Relaxed structures from a DFT study of Mo in place of Nb at the 180° domain wall on (11-20) in R3c LiNbO3

They can include metastable forms and reference structures, such as a clean host or a free molecule. Learned potentials proposed many of the starting structures, and made any amorphous part.

The defect with the wall at one place (Li44MoNb43O132, charge +1), relaxed in r2SCAN+rVV10:
220
Lattice="9.2254 2.9541 0 -9.2254 5.9081 0 4.6119 1.4767 28.1051" pbc="T T T"
O -1.568 2.249 0.286
O 3.061 4.882 0.326
O -6.179 5.204 0.287
O -1.545 7.837 0.335
O 3.152 2.034 0.623
O -1.46 4.987 0.621
Nb -2.808 3.509 1.304
Nb 4.101 3.524 1.252
Li 0.2 3.558 1.323
Li 7.067 3.567 1.302
Nb -7.422 6.461 1.301
Li -4.418 6.516 1.327
Nb -0.503 6.468 1.259
Li 2.459 6.519 1.296
O 5.472 4.975 1.951
O 0.861 7.928 1.953
O 5.462 2.266 2.203
O 0.85 5.218 2.203
O 0.877 1.92 2.262
O -3.735 4.874 2.262
O -1.422 3.384 2.821
O -6.035 6.338 2.821
O 3.181 3.742 2.917
O -1.431 6.696 2.919
O 7.79 3.498 3.163
O 3.178 6.453 3.162
Nb -0.523 2.029 3.827
Li 2.489 2.066 3.816
Nb -5.138 4.985 3.828
Li -2.126 5.02 3.817
Nb 1.78 4.987 3.844
Li 4.764 4.98 3.84
Nb -2.836 7.942 3.84
Li 0.151 7.936 3.841
O 0.877 3.485 4.502
O -3.736 6.438 4.501
O 0.877 0.771 4.739
O -3.735 3.725 4.738
O 5.512 3.388 4.829
O 0.899 6.342 4.828
O 3.206 4.865 5.383
O -1.407 7.819 5.384
O -1.429 2.248 5.476
O -6.042 5.201 5.476
O 3.183 2.007 5.713
O -1.43 4.961 5.713
Nb -2.829 3.504 6.383
Li 0.184 3.545 6.399
Nb 4.083 3.508 6.379
Li 7.07 3.5 6.376
Nb -7.444 6.46 6.387
Li -4.428 6.499 6.397
Nb -0.532 6.463 6.378
Li 2.456 6.456 6.376
O 5.482 4.977 7.053
O 0.869 7.931 7.053
O 5.486 2.268 7.296
O 0.874 5.223 7.295
O 0.883 1.907 7.394
O -3.728 4.862 7.394
O -1.43 3.399 7.953
O 3.151 3.744 8.01
O -6.042 6.351 7.954
O -1.463 6.698 8.01
O 7.777 3.5 8.264
O 3.165 6.452 8.263
Nb -0.503 2.034 8.91
Li 2.501 2.087 8.889
Nb -5.11 4.984 8.904
Li -2.109 5.04 8.892
Li 4.756 5.043 8.919
Li 0.14 7.997 8.918
Nb 1.791 5.005 8.966
Nb -2.821 7.957 8.968
O 0.845 3.511 9.591
O -3.769 6.466 9.595
O 5.362 3.408 9.886
O 9.965 3.725 9.928
O 0.747 6.361 9.885
O 5.353 6.681 9.931
O 3.071 4.843 10.518
O -1.539 7.799 10.516
O 7.686 5.169 10.559
O 3.077 8.116 10.557
O 2.974 2.103 10.845
O -1.646 5.062 10.853
Nb -7.199 6.508 11.444
Li 1.33 3.546 11.535
Li 8.281 3.522 11.508
Nb -2.593 3.561 11.456
Nb 4.313 3.595 11.511
Li -3.295 6.493 11.546
Li 3.671 6.477 11.519
Nb -0.298 6.551 11.513
O 5.254 5.083 12.176
O 0.645 8.038 12.177
O 0.676 1.893 12.422
O -3.945 4.837 12.446
O 5.232 2.228 12.491
O 0.621 5.179 12.486
O 2.923 3.719 13.045
O -1.689 6.676 13.047
O -1.692 3.347 13.159
O -6.301 6.306 13.152
O 7.558 3.611 13.386
O 2.94 6.562 13.396
Li 3.612 2.084 14.035
Li -1.006 5.035 14.04
Nb 2.016 5.071 14.035
Li 5.94 5.092 14.04
Nb 8.963 5.078 14.021
Nb -2.59 8.03 14.035
Nb 4.329 8.046 14.047
Li 1.335 8.041 14.057
O 0.605 3.628 14.724
O -4.007 6.592 14.727
O 5.231 3.408 14.963
O 0.604 6.347 14.958
O 9.825 3.731 15.061
O 5.196 6.698 15.097
O 7.533 5.178 15.637
O 2.902 8.153 15.638
O 2.899 4.857 15.696
O -1.717 7.818 15.695
O 2.915 2.15 15.951
O -1.728 5.102 15.954
Li 1.324 3.603 16.613
Nb 4.321 3.599 16.598
Li 8.274 3.567 16.584
Nb -0.294 6.544 16.601
Li 3.595 6.521 16.589
Nb 6.645 6.498 16.569
Li -3.268 6.585 16.6
Nb 2.013 9.496 16.595
O 5.191 5.131 17.279
O 0.58 8.068 17.273
O 9.835 4.891 17.532
O 5.18 2.253 17.611
O 0.582 5.214 17.597
O 5.163 7.879 17.593
O 2.885 3.754 18.165
O -1.757 6.685 18.163
O 7.48 6.359 18.264
O 2.909 9.281 18.267
O 7.525 3.644 18.468
O 2.913 6.623 18.51
Li 3.578 2.141 19.136
Nb 6.642 2.166 19.135
Li -1.035 5.087 19.152
Nb 2.014 5.091 19.164
Li 5.93 5.075 19.154
Nb 8.941 5.106 19.168
Li 1.302 8.04 19.165
Mo 4.307 8.037 19.159
O 0.597 3.656 19.841
O -4.071 6.516 19.823
O 5.194 3.372 20.051
O 0.579 6.363 20.054
O 5.14 6.74 20.083
O 9.793 3.749 20.156
O 7.47 5.223 20.71
O 2.901 8.179 20.693
O 2.915 4.897 20.793
O -1.736 7.828 20.79
O 2.895 2.158 21.038
O -1.748 5.115 21.039
Li 1.319 3.589 21.735
Nb 4.321 3.582 21.721
Li 8.226 3.599 21.701
Nb 11.236 3.6 21.719
Nb -0.294 6.54 21.717
Li 3.597 6.563 21.724
Li -3.268 6.532 21.757
Nb 6.649 6.549 21.775
O 5.218 5.118 22.348
O 0.602 8.058 22.366
O 9.825 4.864 22.627
O 5.194 7.8 22.604
O 5.21 2.251 22.691
O 0.589 5.201 22.69
O 2.898 3.732 23.249
O -1.722 6.687 23.256
O 7.558 6.376 23.372
O 2.923 9.303 23.351
O 7.524 3.643 23.596
O 2.907 6.585 23.598
Li 3.648 2.135 24.262
Nb 6.645 2.131 24.279
Li 5.914 5.019 24.296
Nb 8.96 5.049 24.302
Li -0.948 5.107 24.274
Nb 2.026 5.077 24.277
Li 1.315 7.977 24.279
Nb 4.324 8.022 24.285
O 0.643 3.599 24.937
O -3.976 6.559 24.922
O 5.228 3.35 25.167
O 0.616 6.303 25.169
O 9.855 3.702 25.272
O 5.237 6.67 25.264
O 7.547 5.179 25.827
O 2.938 8.132 25.829
O 2.974 4.839 25.884
O -1.639 7.798 25.888
O 12.179 5.076 26.143
O 7.565 8.037 26.142
Li 1.366 3.522 26.809
Li 8.242 3.54 26.787
Li -3.251 6.479 26.802
Li 3.63 6.493 26.778
Nb 6.625 6.552 26.808
Nb 2.024 9.499 26.826
Nb 4.325 3.562 26.864
Nb -0.284 6.517 26.867
O 5.278 5.059 27.468
O 0.67 8.012 27.474
O 5.378 2.212 27.762
O 9.996 4.837 27.799
O 0.765 5.166 27.763
O 5.383 7.794 27.798

The defect with the wall at one place (Li44MoNb43O132, charge +1), relaxed in r2SCAN+rVV10:
220
Lattice="9.2254 2.9541 0 -9.2254 5.9081 0 4.6119 1.4767 28.1051" pbc="T T T"
O -1.577 2.278 0.303
O 3.041 4.905 0.34
O -6.19 5.229 0.301
O -1.573 7.859 0.339
O 3.139 2.057 0.634
O -1.476 5.012 0.627
Nb 4.093 3.553 1.237
Nb -0.525 6.508 1.235
Nb -2.829 3.524 1.281
Li 0.178 3.577 1.315
Li 7.053 3.592 1.292
Nb -7.433 6.473 1.297
Li -4.434 6.531 1.324
Li 2.442 6.546 1.298
O 5.465 4.994 1.96
O 0.854 7.941 1.96
O 5.445 2.277 2.217
O 0.831 5.226 2.215
O 0.871 1.937 2.275
O -3.744 4.892 2.272
O -1.437 3.414 2.83
O -6.043 6.354 2.837
O 3.19 3.766 2.935
O -1.422 6.721 2.933
O 7.776 3.517 3.165
O 3.169 6.466 3.181
Nb -0.542 2.065 3.803
Li 2.506 2.096 3.805
Nb -5.131 5.001 3.818
Li -2.12 5.048 3.823
Nb 1.772 4.984 3.823
Li 4.768 4.981 3.841
Nb -2.834 7.949 3.826
Li 0.142 7.917 3.828
O 0.894 3.473 4.507
O -3.715 6.44 4.505
O 0.86 0.742 4.73
O -3.731 3.723 4.752
O 0.915 6.336 4.848
O 5.52 3.385 4.854
O 3.208 4.866 5.414
O -1.397 7.825 5.412
O -1.408 2.253 5.475
O -6.002 5.224 5.497
O -1.41 4.968 5.738
O 3.201 1.998 5.756
Nb 1.769 0.569 6.329
Li 2.462 6.493 6.346
Nb -2.82 3.519 6.386
Li 0.195 3.522 6.403
Nb 4.097 3.536 6.384
Li 7.099 3.528 6.368
Li -4.402 6.466 6.378
Nb -0.513 6.487 6.386
O 5.522 4.96 7.066
O 0.941 7.91 7.063
O 5.504 2.221 7.311
O 0.928 5.197 7.316
O 0.947 1.894 7.392
O -3.708 4.848 7.41
O -1.376 3.368 7.947
O -5.949 6.284 8.022
O -1.387 6.663 8.049
O 3.224 3.743 8.054
O 7.821 3.461 8.265
O 3.263 6.509 8.281
Nb -0.524 2.011 8.936
Mo -5.115 4.988 8.947
Li -2.105 4.986 8.942
Nb -2.821 7.934 8.941
Li 2.491 2.043 8.95
Nb 1.776 4.952 8.97
Li 4.84 4.975 8.97
Li 0.224 7.938 8.952
O 0.893 3.472 9.635
O -3.722 6.402 9.593
O 10.162 3.712 9.841
O 5.509 6.7 9.837
O 5.532 3.361 9.94
O 0.948 6.34 9.942
O 3.237 4.862 10.494
O -1.39 7.81 10.508
O 3.253 8.099 10.511
O 7.807 5.18 10.572
O 3.227 1.986 10.828
O -1.388 4.957 10.831
Nb 4.096 3.518 11.509
Li 7.094 3.515 11.492
Li 0.143 3.552 11.52
Nb 10.997 3.573 11.535
Li 2.461 6.441 11.506
Li -4.403 6.505 11.516
Nb -0.514 6.481 11.506
Nb 6.405 6.486 11.51
O 5.501 4.969 12.153
O 0.918 7.924 12.152
O 5.518 2.261 12.411
O 0.908 5.208 12.411
O 0.884 1.94 12.467
O -3.711 4.874 12.468
O -1.408 3.387 13.042
O -6.005 6.327 13.008
O 3.186 3.71 13.143
O -1.415 6.678 13.147
O 7.811 3.491 13.38
O 3.198 6.435 13.377
Li -2.142 4.986 14.049
Li 2.477 2.027 14.065
Nb 1.781 4.997 14.073
Li 4.803 5.033 14.073
Nb 8.68 4.992 14.082
Nb 4.087 7.934 14.058
Nb -2.825 7.954 14.072
Li 0.199 7.989 14.068
O 0.858 3.507 14.719
O -3.75 6.465 14.711
O 10.109 3.772 14.945
O 5.492 6.72 14.953
O 5.495 3.4 15.06
O 0.88 6.352 15.059
O 3.185 4.891 15.613
O -1.429 7.847 15.618
O 7.741 5.225 15.682
O 3.136 8.189 15.66
O 3.162 2.036 15.927
O -1.454 4.989 15.927
Nb 4.104 3.521 16.594
Li 0.134 3.595 16.597
Li 7.089 3.571 16.569
Nb 11.01 3.555 16.648
Li -4.479 6.548 16.587
Nb -0.511 6.473 16.594
Li 2.487 6.532 16.56
Nb 6.39 6.517 16.66
O 5.443 5.016 17.261
O 0.836 7.965 17.253
O 9.956 4.904 17.545
O 5.339 7.864 17.547
O 5.344 2.275 17.587
O 0.728 5.228 17.588
O 3.054 3.711 18.219
O 7.677 6.348 18.176
O -1.558 6.666 18.22
O 3.064 9.3 18.174
O 7.571 3.607 18.513
O 2.959 6.561 18.51
Nb 2.013 5.068 19.139
Nb -2.601 8.023 19.141
Li 3.662 2.075 19.186
Li -0.948 5.029 19.187
Li 5.917 5.031 19.217
Nb 8.921 5.084 19.193
Li 1.302 7.985 19.213
Nb 4.302 8.041 19.198
O 0.64 3.618 19.84
O -3.974 6.573 19.842
O 5.264 3.373 20.094
O 0.653 6.328 20.094
O 9.847 3.719 20.15
O 5.234 6.674 20.15
O 7.533 5.21 20.709
O 2.919 8.164 20.71
O 2.93 4.85 20.808
O -1.682 7.804 20.809
O 2.935 2.141 21.05
O -1.677 5.096 21.05
Li 1.349 3.617 21.729
Nb 4.335 3.609 21.728
Li 8.235 3.574 21.706
Nb 11.248 3.614 21.72
Li 3.623 6.527 21.707
Li -3.263 6.57 21.728
Nb -0.276 6.561 21.728
Nb 6.637 6.566 21.715
O 5.235 5.11 22.39
O 0.623 8.064 22.391
O 9.846 4.869 22.627
O 5.234 7.824 22.626
O 5.211 2.251 22.719
O 0.599 5.205 22.719
O 2.905 3.729 23.274
O -1.707 6.683 23.274
O 7.541 6.346 23.364
O 2.928 9.301 23.365
O 7.54 3.632 23.601
O 2.929 6.587 23.602
Li 3.656 2.139 24.263
Nb 6.64 2.13 24.262
Li -0.957 5.092 24.263
Nb 2.029 5.085 24.266
Li 5.931 5.051 24.287
Nb 8.941 5.089 24.275
Li 1.319 8.004 24.285
Nb 4.332 8.041 24.274
O 0.629 3.618 24.941
O -3.984 6.572 24.942
O 5.236 3.374 25.185
O 0.624 6.329 25.184
O 9.84 3.733 25.282
O 5.228 6.687 25.281
O 7.541 5.196 25.84
O 2.929 8.15 25.841
O 2.957 4.851 25.9
O -1.656 7.808 25.9
O 7.558 8.051 26.149
O 12.171 5.096 26.152
Li 1.354 3.549 26.802
Li 8.222 3.558 26.779
Nb 11.227 3.607 26.797
Li -3.263 6.504 26.808
Li 3.614 6.509 26.776
Nb -0.301 6.554 26.848
Nb 6.616 6.564 26.801
Nb 4.319 3.592 26.852
O 5.266 5.083 27.48
O 0.653 8.038 27.482
O 5.357 2.234 27.776
O 9.986 4.868 27.817
O 0.74 5.187 27.768
O 5.373 7.82 27.816

The defect with the wall at one place (Li44MoNb43O132, charge +1), relaxed in r2SCAN+rVV10:
220
Lattice="9.2254 2.9541 0 -9.2254 5.9081 0 4.6119 1.4767 28.1051" pbc="T T T"
O -1.589 2.27 0.305
O 3.035 4.899 0.339
O -6.199 5.225 0.3
O -1.577 7.852 0.339
O 3.129 2.049 0.63
O -1.484 5.004 0.632
Nb 4.084 3.543 1.24
Nb -0.528 6.496 1.242
Nb -2.82 3.504 1.287
Li 0.182 3.571 1.325
Li 7.045 3.578 1.298
Nb -7.445 6.47 1.289
Li -4.435 6.528 1.317
Li 2.428 6.537 1.293
O 5.453 4.988 1.963
O 0.842 7.942 1.96
O 5.438 2.273 2.213
O 0.826 5.229 2.212
O 0.859 1.931 2.276
O -3.753 4.887 2.279
O -1.442 3.4 2.836
O -6.056 6.355 2.834
O 3.171 3.762 2.926
O -1.442 6.715 2.928
O 7.771 3.513 3.17
O 3.158 6.47 3.167
Nb -0.538 2.047 3.817
Li 2.476 2.09 3.811
Nb -5.137 5.002 3.793
Li -2.128 5.039 3.812
Nb 1.768 4.992 3.831
Li 4.748 4.976 3.841
Nb -2.848 7.944 3.831
Li 0.132 7.932 3.836
O 0.873 3.488 4.503
O -3.741 6.443 4.512
O -3.753 3.721 4.749
O 0.864 0.769 4.75
O 5.509 3.394 4.84
O 0.894 6.346 4.841
O 3.201 4.87 5.392
O -1.413 7.826 5.394
O -1.425 2.26 5.491
O -6.037 5.209 5.487
O 3.177 2.013 5.719
O -1.438 4.966 5.724
Nb -2.84 3.503 6.371
Nb 4.081 3.516 6.372
Li 7.062 3.508 6.37
Li 0.191 3.555 6.369
Nb -7.418 6.423 6.351
Li 2.463 6.45 6.378
Li -4.413 6.494 6.401
Nb -0.536 6.474 6.372
O 5.487 4.977 7.064
O 0.873 7.929 7.063
O 5.486 2.267 7.306
O 0.872 5.214 7.304
O 0.899 1.907 7.393
O -3.727 4.854 7.414
O -1.428 3.405 7.975
O 3.161 3.75 8.018
O -6.041 6.352 7.971
O -1.456 6.704 8.016
O 7.784 3.502 8.27
O 3.164 6.453 8.282
Nb -0.456 2.041 8.832
Li 2.542 2.094 8.89
Nb -5.112 4.994 8.914
Li 4.746 5.036 8.923
Li -2.112 5.057 8.893
Li 0.133 7.972 8.923
Nb 6.406 2.053 8.969
Nb 1.789 5 8.962
O 0.862 3.494 9.602
O -3.762 6.464 9.601
O 5.368 3.405 9.902
O 9.981 3.698 9.938
O 0.744 6.344 9.896
O 5.344 6.677 9.968
O 3.079 4.833 10.528
O -1.533 7.793 10.519
O 7.731 5.146 10.554
O 3.087 8.118 10.578
O 2.98 2.094 10.868
O -1.663 5.052 10.865
Nb -2.543 3.483 11.41
Nb -7.228 6.507 11.43
Li 8.312 3.51 11.486
Nb 4.306 3.601 11.523
Li -3.264 6.51 11.536
Nb -0.305 6.539 11.525
Li 3.667 6.467 11.507
Li 1.329 3.541 11.552
O 5.261 5.095 12.185
O 0.646 8.026 12.188
O 0.693 1.884 12.45
O 5.22 2.214 12.507
O -3.982 4.877 12.498
O 0.621 5.173 12.489
O 2.923 3.729 13.046
O -1.715 6.666 13.043
O -1.702 3.359 13.15
O -6.266 6.253 13.17
O 7.572 3.61 13.346
O 2.964 6.575 13.395
Li 3.583 2.094 14.017
Nb 6.651 2.167 14.014
Li -1.031 5.042 14.033
Nb 2.023 5.094 14.044
Mo 4.333 8.056 14.02
Li 5.954 5.109 14.052
Nb 8.957 5.103 14.056
Li 1.346 8.053 14.064
O 0.617 3.638 14.735
O -4.036 6.509 14.721
O 5.229 3.37 14.939
O 0.615 6.354 14.942
O 5.136 6.739 14.993
O 9.8 3.737 15.06
O 7.48 5.208 15.597
O 2.911 8.161 15.596
O 2.916 4.869 15.683
O -1.727 7.807 15.675
O 2.918 2.144 15.924
O -1.726 5.106 15.925
Li 1.33 3.587 16.616
Nb 4.329 3.577 16.598
Li 8.236 3.586 16.587
Li -3.26 6.535 16.635
Nb -0.285 6.537 16.596
Nb 6.645 6.542 16.639
Li 3.611 6.551 16.592
Nb 2.025 9.49 16.594
O 5.212 5.116 17.234
O 0.596 8.056 17.255
O 9.834 4.874 17.514
O 5.208 7.815 17.495
O 5.215 2.253 17.583
O 0.593 5.204 17.582
O 2.908 3.727 18.153
O -1.712 6.684 18.157
O 2.905 9.297 18.247
O 7.536 6.365 18.251
O 7.518 3.643 18.493
O 2.905 6.586 18.492
Li 3.627 2.107 19.157
Li 5.926 5.047 19.168
Nb 8.966 5.047 19.17
Li -0.969 5.077 19.165
Nb 2.031 5.062 19.159
Nb -2.579 8.024 19.163
Li 1.325 8.004 19.153
Nb 4.334 8.015 19.161
O 0.61 3.625 19.82
O -4.005 6.582 19.81
O 5.211 3.385 20.059
O 0.6 6.34 20.059
O 5.219 6.678 20.144
O 9.836 3.711 20.151
O 7.525 5.203 20.721
O 2.917 8.153 20.727
O 2.919 4.871 20.798
O -1.693 7.828 20.802
O 2.907 2.147 21.053
O -1.705 5.107 21.051
Li 1.332 3.574 21.722
Nb 4.337 3.581 21.721
Li 8.251 3.584 21.721
Li -3.282 6.528 21.718
Nb -0.272 6.535 21.72
Li 3.641 6.535 21.716
Nb 6.647 6.538 21.714
Nb 2.038 9.488 21.723
O 5.225 5.101 22.375
O 0.615 8.053 22.381
O 9.83 4.854 22.628
O 5.218 7.811 22.629
O 5.216 2.238 22.7
O 0.604 5.191 22.699
O 2.906 3.728 23.266
O -1.705 6.68 23.266
O 7.536 6.346 23.368
O 2.925 9.302 23.375
O 7.528 3.629 23.604
O 2.916 6.584 23.605
Li 3.644 2.129 24.269
Li 5.927 5.041 24.281
Li -0.966 5.081 24.269
Nb 2.027 5.074 24.267
Nb 8.941 5.075 24.274
Nb -2.582 8.023 24.264
Li 1.309 7.993 24.288
Nb 4.33 8.028 24.276
O 0.627 3.613 24.936
O -3.985 6.568 24.937
O 5.225 3.365 25.178
O 0.612 6.315 25.179
O 9.835 3.723 25.282
O 5.222 6.675 25.282
O 7.535 5.189 25.842
O 2.923 8.144 25.843
O 2.954 4.847 25.9
O -1.658 7.801 25.897
O 12.163 5.093 26.152
O 7.55 8.045 26.151
Li 1.341 3.537 26.804
Nb 4.314 3.585 26.842
Li 8.225 3.551 26.78
Nb 11.225 3.599 26.804
Li -3.271 6.491 26.806
Li 3.611 6.506 26.783
Nb 6.611 6.553 26.803
Nb -0.302 6.537 26.852
O 5.259 5.073 27.482
O 0.647 8.028 27.479
O 5.347 2.226 27.77
O 9.976 4.859 27.815
O 0.737 5.18 27.774
O 5.363 7.812 27.813

The defect with the wall at one place (Li44MoNb43O132, charge +1), relaxed in r2SCAN+rVV10:
220
Lattice="9.2254 2.9541 0 -9.2254 5.9081 0 4.6119 1.4767 28.1051" pbc="T T T"
O -1.585 2.269 0.3
O 3.032 4.902 0.342
O -6.196 5.223 0.297
O -1.581 7.856 0.343
O 3.127 2.052 0.63
O -1.486 5.007 0.631
Nb 4.08 3.548 1.238
Nb -0.534 6.502 1.24
Nb -2.826 3.512 1.294
Li 0.169 3.571 1.324
Li 7.043 3.584 1.297
Nb -7.447 6.475 1.294
Li -4.445 6.527 1.318
Li 2.425 6.543 1.292
O 5.454 4.986 1.961
O 0.842 7.94 1.959
O 5.428 2.272 2.216
O 0.816 5.228 2.216
O 0.856 1.931 2.269
O -3.757 4.887 2.27
O -1.443 3.4 2.83
O -6.057 6.357 2.828
O 3.17 3.767 2.933
O -1.443 6.719 2.934
O 7.762 3.51 3.173
O 3.146 6.468 3.169
Nb -0.547 2.046 3.824
Li 2.475 2.09 3.814
Nb -5.151 5.002 3.804
Li -2.132 5.04 3.811
Nb 1.758 4.992 3.826
Li 4.749 4.975 3.835
Nb -2.859 7.944 3.829
Li 0.133 7.933 3.832
O 0.87 3.485 4.501
O -3.745 6.439 4.509
O 0.858 0.766 4.744
O -3.762 3.716 4.733
O 5.496 3.386 4.852
O 0.882 6.34 4.852
O 3.184 4.878 5.412
O -1.429 7.832 5.412
O -1.431 2.265 5.481
O -6.049 5.216 5.476
O 3.172 2.02 5.727
O -1.442 4.97 5.726
Nb -2.87 3.53 6.373
Li 0.155 3.545 6.361
Nb 4.065 3.534 6.378
Li 7.051 3.539 6.366
Nb -7.447 6.452 6.366
Li -4.457 6.485 6.396
Nb -0.549 6.487 6.373
Li 2.457 6.481 6.376
O 5.491 4.971 7.064
O 0.877 7.923 7.064
O 5.482 2.249 7.317
O 0.867 5.197 7.314
O 0.881 1.919 7.379
O -3.737 4.868 7.383
O -1.43 3.4 7.954
O -6.036 6.343 7.951
O -1.431 6.683 8.046
O 3.186 3.727 8.053
O 7.787 3.5 8.273
O 3.174 6.439 8.287
Nb -0.506 2.05 8.85
Li 2.495 2.044 8.934
Nb -5.16 4.995 8.944
Li -2.169 5.009 8.934
Nb 1.769 4.985 8.941
Nb -2.839 7.934 8.943
Li 4.776 5.01 8.956
Li 0.159 7.942 8.96
O 0.869 3.481 9.617
O -3.752 6.448 9.615
O 10.087 3.717 9.855
O 5.475 6.713 9.879
O 5.501 3.378 9.977
O 0.882 6.332 9.964
O 3.181 4.868 10.524
O -1.418 7.826 10.506
O 7.767 5.198 10.567
O 3.152 8.183 10.59
O -1.463 4.978 10.825
O 3.155 2.01 10.851
Li 7.129 3.52 11.406
Li 2.488 6.518 11.449
Nb 4.1 3.518 11.488
Nb 10.98 3.533 11.493
Li 0.226 3.579 11.483
Nb 6.497 6.382 11.462
Li -4.486 6.531 11.46
Nb -0.514 6.46 11.491
O 5.451 4.991 12.167
O 0.841 7.952 12.166
O 0.761 1.934 12.455
O 5.326 2.227 12.511
O -3.892 4.87 12.494
O 0.743 5.218 12.483
O -1.547 3.391 13.075
O 3.058 3.706 13.119
O -6.124 6.264 13.114
O -1.574 6.643 13.111
O 7.6 3.589 13.358
O 2.991 6.564 13.414
Nb 6.649 2.149 14.004
Nb 2.026 5.081 14.031
Mo 4.355 8.049 14.003
Li 3.653 2.069 14.07
Li -0.961 5.024 14.076
Li 5.903 5.043 14.104
Nb 8.935 5.101 14.1
Li 1.353 7.99 14.108
O 0.651 3.617 14.745
O -3.99 6.481 14.736
O 5.27 3.339 14.975
O 9.832 3.715 15.039
O 0.657 6.326 14.977
O 5.164 6.716 14.984
O 7.496 5.21 15.568
O 2.938 8.167 15.574
O 2.938 4.85 15.696
O -1.706 7.784 15.692
O 2.941 2.134 15.93
O -1.695 5.088 15.927
Li 1.352 3.599 16.628
Nb 4.33 3.585 16.615
Li 8.23 3.565 16.594
Nb -0.28 6.547 16.609
Li 3.608 6.543 16.573
Li -3.249 6.555 16.639
Nb 6.639 6.56 16.643
Nb 2.043 9.486 16.591
O 5.236 5.109 17.243
O 0.617 8.058 17.26
O 9.846 4.869 17.504
O 5.227 7.811 17.491
O 5.215 2.249 17.605
O 0.596 5.202 17.601
O 2.914 3.719 18.164
O 7.547 6.355 18.24
O -1.704 6.675 18.169
O 2.922 9.289 18.242
O 7.53 3.636 18.493
O 2.919 6.58 18.488
Li 3.639 2.103 19.159
Li 5.943 5.04 19.175
Nb 8.979 5.042 19.166
Li -0.954 5.072 19.167
Nb 2.035 5.065 19.161
Nb -2.575 8.023 19.166
Li 1.338 8.003 19.159
Nb 4.341 8.01 19.168
O 0.617 3.618 19.823
O -3.997 6.572 19.817
O 5.221 3.384 20.067
O 9.847 3.708 20.147
O 0.61 6.339 20.065
O 5.229 6.672 20.141
O 7.534 5.202 20.717
O 2.927 8.151 20.723
O 2.923 4.87 20.802
O -1.689 7.828 20.807
O 2.914 2.143 21.052
O -1.698 5.103 21.05
Li 1.337 3.575 21.726
Nb 4.341 3.582 21.726
Li 8.254 3.583 21.723
Li -3.274 6.528 21.726
Nb -0.269 6.536 21.725
Li 3.645 6.532 21.721
Nb 6.657 6.535 21.715
Nb 2.044 9.488 21.725
O 5.232 5.101 22.377
O 0.622 8.053 22.381
O 9.837 4.85 22.628
O 5.224 7.808 22.629
O 5.218 2.236 22.702
O 0.606 5.19 22.702
O 2.908 3.729 23.266
O -1.703 6.681 23.266
O 7.544 6.346 23.368
O 2.932 9.302 23.374
O 7.531 3.63 23.605
O 2.92 6.585 23.606
Li 3.65 2.133 24.272
Li 5.926 5.036 24.284
Li -0.962 5.086 24.272
Nb 2.029 5.076 24.271
Nb 8.945 5.074 24.275
Nb -2.581 8.027 24.269
Li 1.31 7.988 24.291
Nb 4.335 8.027 24.275
O 0.632 3.609 24.937
O -3.98 6.564 24.938
O 5.227 3.361 25.179
O 0.614 6.311 25.18
O 9.837 3.72 25.283
O 5.225 6.672 25.282
O 7.539 5.189 25.844
O 2.927 8.144 25.845
O 2.959 4.846 25.899
O -1.653 7.801 25.897
O 12.162 5.091 26.152
O 7.55 8.043 26.151
Li 1.347 3.536 26.808
Li 8.226 3.55 26.782
Nb 11.224 3.598 26.801
Li -3.265 6.49 26.809
Li 3.612 6.504 26.784
Nb 6.61 6.552 26.802
Nb 4.314 3.582 26.852
Nb -0.301 6.534 26.859
O 5.262 5.071 27.482
O 0.65 8.026 27.48
O 5.351 2.221 27.767
O 9.973 4.858 27.817
O 0.74 5.176 27.771
O 5.361 7.811 27.816
